Relaxed surfaces of TlTa2S4 (Imm2)

Miller indices refer to the conventional cell with roughly a = 3.4 Å, b = 16.4 Å, c = 5.8 Å. A slab's termination, or an adsorbate's site, needn't be the most stable one. Unless it was free, the lattice is the bulk crystal's, which may come from another functional.

A (010) slab (16 S, 8 Ta and 4 Tl atoms), relaxed in r2SCAN+rVV10:
28
Lattice="6.6754 0 0 3.2954 5.8053 0 0 0 30.9898" pbc="T T F"
Tl 0.059 0.034 7.809
S 3.384 1.97 9.905
S 6.721 1.989 9.934
S 5.047 4.863 9.934
S 8.351 4.862 9.941
Ta 0.069 0.04 11.485
Ta 3.392 0.068 11.471
Ta 1.733 2.916 11.471
Ta 5.025 2.926 11.474
S 3.393 1.975 13.035
S 6.714 1.97 13.017
S 5.028 4.866 13.017
S 8.37 4.873 13.005
Tl 8.318 2.9 15.495
Tl 6.628 5.802 15.495
S 3.384 1.97 17.985
S 6.718 1.963 17.973
S 5.024 4.873 17.973
S 8.378 4.878 17.955
Ta 0.04 0.023 19.516
Ta 3.423 0.013 19.518
Ta 5.055 2.943 19.505
Ta 1.702 2.97 19.518
S 3.366 1.96 21.049
S 6.737 1.96 21.056
S 5.031 4.891 21.056
S 8.37 4.873 21.085
Tl 5.044 2.937 23.181

A (010) slab (8 S, 4 Ta and 2 Tl atoms), relaxed in r2SCAN+rVV10 with the first 5 atoms held:
14
Lattice="3.3588 0 0 0 5.7689 0 0 0 28.5149" pbc="T T F"
Ta 0 0.076 11.477
Ta 1.679 2.96 11.468
S 1.679 1.027 13.02
S 0 3.925 13.011
Tl 1.679 2.901 15.495
Tl 0 5.753 7.804
S 1.679 1.057 9.921
S 0 3.895 9.913
S 1.679 0.943 17.92
S 0 3.856 17.971
Ta 0 0.044 19.501
Ta 1.679 2.84 19.509
S 0 3.855 21.012
S 1.679 0.949 21.051
